Relaxed point defects in Ba4Sr2Al9 (R-3m)

Each is one defect in a periodic cell, named by the atoms that it adds and removes. Nearby atoms may have rearranged, and its site needn't be the most stable one. Unless it was free, the lattice is the bulk crystal's, which may come from another functional.

One interstitial H atom (Al9Ba4HSr2), relaxed in r2SCAN with the lattice free:
16
Lattice="2.9997 -5.2008 -0.0387 -9.0035 5.1982 0.0775 21.0966 -12.1801 -13.7738" pbc="T T T"
Al 15.126 -12.164 -13.727
Sr 18.13 -13.898 -13.123
Al 16.68 -11.282 -11.455
Al 13.59 -11.284 -11.421
Al 12.135 -8.759 -11.394
Al 15.162 -12.166 -9.395
Ba 9.155 -8.696 -9.36
Ba 9.102 -5.364 -8.054
H 9.573 -7.818 -6.879
Ba 2.931 -1.801 -5.627
Ba 9.022 -8.619 -4.398
Al 3.013 -5.152 -4.363
Al 4.563 -6.072 -2.337
Al 3.02 -3.395 -2.303
Al -1.526 -0.871 -2.286
Sr 0.029 -3.447 -0.634
